Relaxed structures: Fm-3m Th(111) on P63/mmc Pt2Si3(0001)

9 cells of Th(111) on 7 of Pt2Si3(0001), with [01-1] along [5-4-10]; the film is strained by −3.1% and −3.1% in the plane and +1.8% along its normal. The learned potential PET-MAD placed the film on the substrate, for up to three pairs of terminations. DFT then relaxed up to 6 Å on each side of the interface, with the rest of the substrate held and the rest of the film rigid, and the same atoms of each slab alone.

The interface (Pt28Si42Th36), relaxed in r2SCAN+rVV10:
106
Lattice="-1.9513 10.1392 0 -7.8052 -6.7595 0 0 0 34.56" pbc="T T F"
Si -5.86 -3.374 6.856
Si -7.812 0.005 6.856
Si -3.909 0.006 6.856
Si -0.006 0.005 6.856
Si -5.86 3.385 6.856
Si -1.958 3.385 6.856
Si -3.909 6.765 6.856
Pt -7.811 -4.501 7.649
Pt -5.86 -1.121 7.649
Pt -1.958 -1.121 7.649
Pt -7.811 2.259 7.649
Pt -3.909 2.259 7.649
Pt -5.86 5.638 7.649
Pt -1.958 5.638 7.649
Si -7.811 -2.249 8.596
Si -3.909 -2.249 8.596
Si -5.86 1.131 8.596
Si -1.957 1.131 8.596
Si -7.811 4.511 8.596
Si -3.909 4.511 8.596
Si -1.957 7.891 8.596
Si -7.803 -4.508 10.148
Si -5.852 -1.129 10.148
Si -1.949 -1.129 10.148
Si -7.803 2.251 10.148
Si -3.9 2.251 10.148
Si -5.852 5.631 10.148
Si -1.949 5.631 10.148
Pt -7.803 -2.255 10.999
Pt -3.9 -2.255 10.999
Pt -5.852 1.125 10.999
Pt -1.949 1.125 10.999
Pt -7.803 4.504 10.999
Pt -3.9 4.504 10.999
Pt -1.949 7.884 10.999
Si -5.808 3.302 12.212
Si -5.809 -3.468 12.297
Si -3.787 -0.062 12.305
Si -9.669 3.276 12.261
Si -3.895 6.703 12.342
Si -7.68 -0.106 12.355
Si -1.912 3.303 12.381
Pt -7.675 -2.532 13.732
Pt -3.903 -2.361 13.712
Pt -5.569 0.972 13.719
Pt -1.647 0.95 13.723
Pt -7.691 3.999 13.704
Pt -3.915 4.345 13.703
Pt -1.855 7.421 13.707
Si -1.821 -1.368 14.425
Si -5.938 5.504 14.448
Si -7.71 1.754 14.513
Si -3.585 2.116 14.514
Si -7.499 -4.743 14.588
Si -5.848 -1.245 14.58
Si -1.885 5.216 14.593
Si -7.615 3.811 16.137
Si -4.042 -2.172 16.244
Si -5.389 1.276 16.157
Si -4.324 4.474 16.152
Si -1.961 7.353 16.249
Si -7.733 -2.456 16.29
Si -1.529 1.037 16.267
Pt -1.849 -1.309 16.753
Pt -6.053 -0.837 16.947
Pt -7.654 1.588 16.919
Pt -3.455 2.362 16.927
Pt -6.235 5.643 16.862
Pt -7.168 -4.705 16.966
Pt -2.167 4.963 16.96
Th -3.335 0.037 18.877
Th -4.249 6.838 18.858
Th -1.867 9.408 18.904
Th -5.626 -2.452 19.175
Th -8.701 -0.675 19.178
Th -0.939 2.516 19.235
Th -6.164 1.24 19.419
Th -7.222 4.543 19.397
Th -3.823 3.799 19.466
Th -1.855 -1.275 22.001
Th -4.345 -3.577 22.116
Th -7.68 -2.416 22.144
Th -8.38 1.038 22.127
Th -2.565 2.019 22.122
Th -7.097 -5.763 22.193
Th -5.115 -0.225 22.163
Th -3.081 5.493 22.178
Th -5.754 3.211 22.303
Th -6.349 -3.918 25.075
Th -3.747 -1.665 25.075
Th -6.999 -0.538 25.075
Th -1.145 0.588 25.075
Th -4.397 1.715 25.075
Th -7.649 2.841 25.075
Th -1.796 3.968 25.075
Th -5.048 5.095 25.075
Th -2.446 7.348 25.075
Th -5.691 -2.019 27.864
Th -3.089 0.234 27.864
Th -6.341 1.361 27.864
Th -0.487 2.487 27.864
Th -3.74 3.614 27.864
Th -6.992 4.741 27.864
Th -1.138 5.867 27.864
Th -4.39 6.994 27.864
Th -1.788 9.247 27.864

The strained slab of Fm-3m Th(111) alone (Th36), relaxed in r2SCAN+rVV10:
36
Lattice="-1.9513 10.1392 0 -7.8052 -6.7595 0 0 0 21.6" pbc="T T F"
Th -6.273 -3.475 6.379
Th -3.799 -1.169 6.366
Th -6.943 -0.069 6.373
Th -1.091 1.058 6.364
Th -4.321 2.157 6.384
Th -7.701 3.338 6.371
Th -1.846 4.463 6.381
Th -4.993 5.565 6.363
Th -2.371 7.792 6.378
Th -7.191 -5.941 9.297
Th -4.588 -3.69 9.294
Th -7.832 -2.564 9.29
Th -1.983 -1.44 9.28
Th -5.234 -0.308 9.301
Th -8.49 0.817 9.297
Th -2.632 1.945 9.3
Th -5.883 3.066 9.283
Th -3.287 5.325 9.3
Th -6.462 -3.819 12.26
Th -3.86 -1.566 12.26
Th -7.112 -0.439 12.26
Th -1.259 0.687 12.26
Th -4.511 1.814 12.26
Th -7.763 2.94 12.26
Th -1.909 4.067 12.26
Th -5.161 5.194 12.26
Th -2.559 7.447 12.26
Th -5.804 -1.92 15.049
Th -3.203 0.333 15.049
Th -6.455 1.46 15.049
Th -0.601 2.587 15.049
Th -3.853 3.713 15.049
Th -7.105 4.84 15.049
Th -1.251 5.966 15.049
Th -4.503 7.093 15.049
Th -1.902 9.346 15.049

The interface (Pt28Si42Th36), relaxed in r2SCAN+rVV10:
106
Lattice="-1.9513 10.1392 0 -7.8052 -6.7595 0 0 0 34.56" pbc="T T F"
Si -7.797 -2.232 6.844
Si -3.895 -2.232 6.844
Si -5.846 1.148 6.844
Si -1.943 1.148 6.844
Si -7.797 4.528 6.844
Si -3.895 4.528 6.844
Si -1.943 7.907 6.844
Pt -7.797 -4.485 7.521
Pt -5.846 -1.106 7.521
Pt -1.943 -1.106 7.521
Pt -7.797 2.274 7.521
Pt -3.894 2.274 7.521
Pt -5.846 5.654 7.521
Pt -1.943 5.654 7.521
Si -7.8 -6.744 8.767
Si -5.849 -3.364 8.767
Si -7.8 0.016 8.767
Si -3.898 0.016 8.767
Si -5.849 3.395 8.767
Si -1.947 3.395 8.767
Si -3.898 6.775 8.767
Pt -7.814 -4.507 10.238
Pt -5.862 -1.127 10.238
Pt -1.96 -1.127 10.238
Pt -7.814 2.253 10.238
Pt -3.911 2.253 10.238
Pt -5.862 5.633 10.238
Pt -1.96 5.633 10.238
Si -7.813 -2.252 11.103
Si -3.91 -2.253 11.103
Si -5.861 1.127 11.103
Si -1.959 1.127 11.103
Si -7.813 4.507 11.103
Si -3.91 4.507 11.103
Si -1.959 7.887 11.103
Si -5.925 -1.125 12.629
Si -7.776 2.255 12.642
Si -5.874 5.68 12.639
Si -1.981 5.727 12.63
Si -7.767 -4.51 12.653
Si -2.008 -1.117 12.665
Si -3.932 2.347 12.665
Pt -7.913 -2.263 13.501
Pt -4.022 -2.218 13.523
Pt -5.805 1.099 13.535
Pt -1.963 1.178 13.482
Pt -7.757 4.472 13.523
Pt -3.897 4.659 13.526
Pt -1.961 7.996 13.555
Si -7.823 0.001 14.48
Si -3.805 -0.013 14.746
Si -2.059 3.314 14.732
Si -5.923 -3.215 14.765
Si -0.042 0.116 14.757
Si -6.048 3.231 14.883
Si -3.683 6.711 14.933
Pt -6.145 -5.166 16.224
Pt -3.359 -2.153 16.219
Pt -7.308 -1.741 16.204
Pt -4.164 4.018 16.201
Pt -1.985 1.039 16.256
Pt -6.616 1.246 16.284
Pt -1.679 7.121 16.32
Si -5.842 5.681 16.626
Si -8.443 2.656 16.831
Si -1.978 4.82 16.826
Si -8.184 -3.877 16.913
Si -5.249 -0.802 16.921
Si -4.337 1.62 16.935
Si -3.103 8.957 16.981
Th -6.28 3.619 18.695
Th -3.84 6.245 18.694
Th -5.385 -3.105 18.765
Th -7.756 -5.631 19.096
Th -2.874 2.79 19.052
Th -2.884 -0.589 19.155
Th -8.223 -1.865 19.298
Th -5.842 0.599 19.444
Th -9.177 1.418 19.412
Th -4.513 4.104 21.945
Th -5.763 -4.928 21.985
Th -3.188 -2.711 21.972
Th -6.382 -1.555 22.136
Th -1.908 6.271 22.118
Th -7.139 1.87 22.22
Th -1.213 2.945 22.165
Th -0.638 -0.428 22.261
Th -3.851 0.726 22.262
Th -7.117 -3.458 25.038
Th -4.515 -1.205 25.038
Th -7.767 -0.078 25.038
Th -1.913 1.048 25.038
Th -5.166 2.175 25.038
Th -8.418 3.301 25.038
Th -2.564 4.428 25.038
Th -5.816 5.554 25.038
Th -3.214 7.808 25.038
Th -7.782 -5.319 27.827
Th -5.181 -3.066 27.827
Th -8.433 -1.939 27.827
Th -2.579 -0.812 27.827
Th -5.831 0.314 27.827
Th -9.083 1.441 27.827
Th -3.229 2.567 27.827
Th -6.482 3.694 27.827
Th -3.88 5.947 27.827

The interface (Pt28Si42Th36), relaxed in r2SCAN+rVV10:
106
Lattice="-1.9513 10.1392 0 -7.8052 -6.7595 0 0 0 34.56" pbc="T T F"
Pt -7.816 -2.249 6.843
Pt -3.913 -2.249 6.843
Pt -5.864 1.131 6.843
Pt -1.962 1.131 6.843
Pt -7.816 4.511 6.843
Pt -3.913 4.511 6.843
Pt -1.962 7.891 6.843
Si -7.816 -4.503 7.44
Si -5.865 -1.123 7.44
Si -1.962 -1.123 7.44
Si -7.816 2.257 7.44
Si -3.913 2.257 7.44
Si -5.865 5.636 7.44
Si -1.962 5.636 7.44
Si -7.813 -2.246 9.175
Si -3.91 -2.246 9.175
Si -5.861 1.134 9.175
Si -1.959 1.134 9.175
Si -7.813 4.514 9.175
Si -3.91 4.514 9.175
Si -1.959 7.894 9.175
Pt -7.813 -4.498 9.922
Pt -5.862 -1.119 9.922
Pt -1.959 -1.119 9.922
Pt -7.813 2.261 9.922
Pt -3.91 2.261 9.922
Pt -5.862 5.641 9.922
Pt -1.959 5.641 9.922
Si -5.86 -3.374 11.282
Si -7.811 0.006 11.282
Si -3.908 0.006 11.282
Si -0.006 0.006 11.282
Si -5.86 3.386 11.282
Si -1.957 3.386 11.282
Si -3.908 6.766 11.282
Pt -1.949 -1.137 12.649
Pt -1.925 5.629 12.587
Pt -7.753 -4.526 12.672
Pt -5.828 -1.092 12.653
Pt -3.852 2.239 12.658
Pt -7.775 2.287 12.668
Pt -5.846 5.63 12.679
Si -7.791 -2.251 13.452
Si -3.913 -2.259 13.529
Si -1.908 1.114 13.525
Si -5.839 1.164 13.532
Si -3.878 4.51 13.468
Si -1.933 7.884 13.454
Si -7.782 4.513 13.605
Si -1.967 5.656 14.967
Si -7.8 -4.5 15.097
Si -5.882 -1.063 15.059
Si -1.987 -1.136 15.051
Si -7.821 2.302 15.098
Si -3.878 2.273 15.064
Si -5.882 5.65 15.112
Pt -7.851 -2.197 15.881
Pt -3.874 4.536 15.912
Pt -1.986 7.87 15.892
Pt -3.972 -2.236 16.023
Pt -1.932 1.11 16.018
Pt -5.869 1.216 16.024
Pt -7.823 4.536 16.129
Si -3.933 0.034 16.813
Si -7.85 0.011 16.92
Si -1.928 3.418 16.919
Si -3.916 6.763 16.926
Si -6.051 -3.279 16.967
Si -5.725 3.525 16.982
Si -1.948 9.976 16.959
Th -2.464 -1.28 19.024
Th -3.485 1.986 19.006
Th -5.804 -0.472 19.072
Th -8.27 -2.457 19.293
Th -3.916 5.135 19.338
Th -1.518 7.688 19.251
Th -7.907 -5.626 19.437
Th -4.948 -3.759 19.479
Th -6.732 2.899 19.527
Th -3.924 0.031 22.092
Th -7.174 1.072 22.245
Th -1.444 2.337 22.234
Th -5.183 6.854 22.249
Th -2.565 9.068 22.239
Th -6.533 -2.262 22.316
Th -4.63 3.447 22.296
Th -1.977 5.671 22.339
Th -7.861 4.527 22.405
Th -7.191 -4.12 25.192
Th -4.589 -1.867 25.192
Th -7.841 -0.74 25.192
Th -1.987 0.387 25.192
Th -5.239 1.513 25.192
Th -8.491 2.64 25.192
Th -2.638 3.766 25.192
Th -5.89 4.893 25.192
Th -3.288 7.146 25.192
Th -7.856 -5.98 27.981
Th -5.254 -3.727 27.981
Th -8.507 -2.601 27.981
Th -2.653 -1.474 27.981
Th -5.905 -0.347 27.981
Th -9.157 0.779 27.981
Th -3.303 1.906 27.981
Th -6.555 3.032 27.981
Th -3.954 5.285 27.981
